Relaxed surfaces of RbTbCdTe3 (Cmcm)

Miller indices refer to the conventional cell with roughly a = 4.5 Å, b = 16.4 Å, c = 11.8 Å. A slab's termination, or an adsorbate's site, needn't be the most stable one. Unless it was free, the lattice is the bulk crystal's, which may come from another functional.

A (010) slab (4 Cd, 4 Rb, 4 Tb and 12 Te atoms), relaxed in r2SCAN+rVV10:
24
Lattice="4.4875 0 0 0 11.7535 0 0 0 31.8494" pbc="T T F"
Rb 0 2.938 8.324
Te 2.244 0.579 9.853
Te 2.244 5.298 9.853
Te 0 8.815 10.726
Cd 2.244 2.938 11.371
Tb 0 5.937 11.951
Tb 0 11.694 11.951
Cd 2.244 8.815 12.464
Te 0 2.938 13.09
Te 2.244 6.465 14.011
Te 2.244 11.165 14.011
Rb 0 8.815 15.88
Rb 2.244 2.938 15.969
Te 0 0.588 17.838
Te 0 5.289 17.838
Te 2.244 8.815 18.759
Cd 0 2.938 19.385
Tb 2.244 0.06 19.898
Tb 2.244 5.817 19.898
Cd 0 8.815 20.478
Te 2.244 2.938 21.124
Te 0 6.455 21.996
Te 0 11.175 21.996
Rb 2.244 8.815 23.525

A (041) slab (6 Cd, 6 Rb, 6 Tb and 18 Te atoms), relaxed in r2SCAN+rVV10 with the first 19 atoms held:
36
Lattice="4.4875 0 0 2.2438 24.8308 0 0 0 30.3434" pbc="T T F"
Te 2.244 15.71 12.529
Te 2.244 0.803 12.56
Tb 2.244 18.859 12.66
Te 4.488 12.083 12.759
Te 2.244 22.007 12.79
Rb 4.488 3.653 13.582
Cd 4.488 16.277 14.195
Te 4.488 7.598 14.286
Tb 2.244 13.295 14.553
Te 4.488 18.993 14.82
Cd 4.488 10.313 14.91
Rb 4.488 22.937 15.523
Te 2.244 4.583 16.315
Te 4.488 14.507 16.347
Tb 2.244 7.732 16.446
Te 4.488 0.957 16.546
Te 2.244 10.88 16.577
Rb 2.244 17.357 17.369
Cd 4.488 5.151 17.982
Rb 2.244 20.64 8.255
Te 4.488 23.425 9.003
Te 4.488 18.834 10.43
Tb 2.244 24.393 11.04
Cd 4.488 21.527 11.107
Rb 2.244 9.419 12.063
Te 2.244 21.283 17.969
Tb 2.244 2.022 18.378
Te 4.488 7.882 18.587
Cd 2.244 23.969 18.74
Te 4.488 3.389 20.125
Te 4.488 18.056 20.148
Tb 4.488 21.373 20.186
Te 4.488 24.558 20.382
Rb 2.244 6.099 20.894
Cd 2.244 18.992 21.41
Te 2.244 21.542 22.299

A (130) slab (8 Cd, 8 Rb, 8 Tb and 24 Te atoms), relaxed in r2SCAN+rVV10 with the first 20 atoms held:
48
Lattice="10.455 0 0 0 11.7535 0 0 0 28.8335" pbc="T T F"
Te 0.916 2.938 11.967
Te 4.83 0.569 12.328
Te 4.83 5.308 12.328
Tb 1.787 0 12.7
Tb 1.787 5.877 12.7
Te 9.199 6.446 13.072
Te 9.199 11.184 13.072
Te 2.658 8.815 13.433
Rb 6.312 8.815 13.574
Cd 10.321 8.815 14.016
Cd 0.819 2.938 14.817
Rb 4.829 2.938 15.259
Te 8.482 2.938 15.401
Te 1.941 0.569 15.761
Te 1.941 5.308 15.761
Tb 9.353 0 16.134
Tb 9.353 5.877 16.134
Te 6.31 6.446 16.506
Te 6.31 11.184 16.506
Te 10.224 8.815 16.866
Cd 6.57 2.938 8.261
Rb 0.046 2.938 8.399
Te 3.757 2.938 8.446
Te 7.605 0.496 8.681
Te 7.605 5.381 8.681
Tb 4.721 5.881 9.441
Tb 4.721 11.749 9.441
Te 1.67 6.4 9.639
Te 1.67 11.23 9.639
Te 5.459 8.815 9.668
Rb 9.168 8.815 9.874
Cd 2.763 8.815 10.517
Cd 3.683 2.938 11.3
Rb 7.757 2.938 11.817
Rb 3.383 8.815 17.016
Cd 7.457 8.815 17.534
Cd 8.377 2.938 18.317
Rb 1.972 2.938 18.959
Te 9.471 0.523 19.194
Te 5.681 2.938 19.166
Te 9.471 5.354 19.194
Tb 6.419 0.005 19.392
Tb 6.419 5.872 19.392
Te 3.535 6.373 20.152
Te 3.535 11.258 20.152
Rb 0.639 8.815 20.435
Te 7.383 8.815 20.387
Cd 4.571 8.815 20.573

A (011) slab (6 Cd, 6 Rb, 6 Tb and 18 Te atoms), relaxed in r2SCAN+rVV10:
36
Lattice="4.4875 0 0 0 19.8526 0 0 0 30.8452" pbc="T T F"
Cd 0 0.651 8.246
Te 2.244 2.138 8.754
Te 0 17.919 9.072
Te 2.244 7.414 9.887
Rb 0 4.386 10.701
Tb 2.244 19.357 10.686
Tb 0 9.413 10.85
Rb 0 14.208 10.866
Te 2.244 11.409 11.017
Te 0 0.861 12.407
Te 2.244 16.69 12.395
Cd 2.244 7.16 12.648
Cd 0 18.12 13.413
Te 2.244 4.596 13.728
Te 0 8.59 13.763
Te 0 13.846 14.65
Rb 2.244 10.975 15.339
Tb 0 5.936 15.423
Tb 2.244 15.862 15.423
Rb 2.244 0.896 15.506
Te 0 17.878 16.195
Te 0 3.281 17.082
Te 2.244 7.275 17.117
Cd 0 13.604 17.432
Cd 2.244 4.712 18.197
Te 0 11.01 18.438
Te 2.244 15.034 18.45
Te 2.244 0.463 19.828
Tb 0 2.459 19.996
Rb 0 17.516 19.979
Rb 0 7.485 20.145
Tb 2.244 12.367 20.159
Te 2.244 4.457 20.959
Te 0 13.805 21.773
Te 2.244 9.733 22.091
Cd 0 11.22 22.599
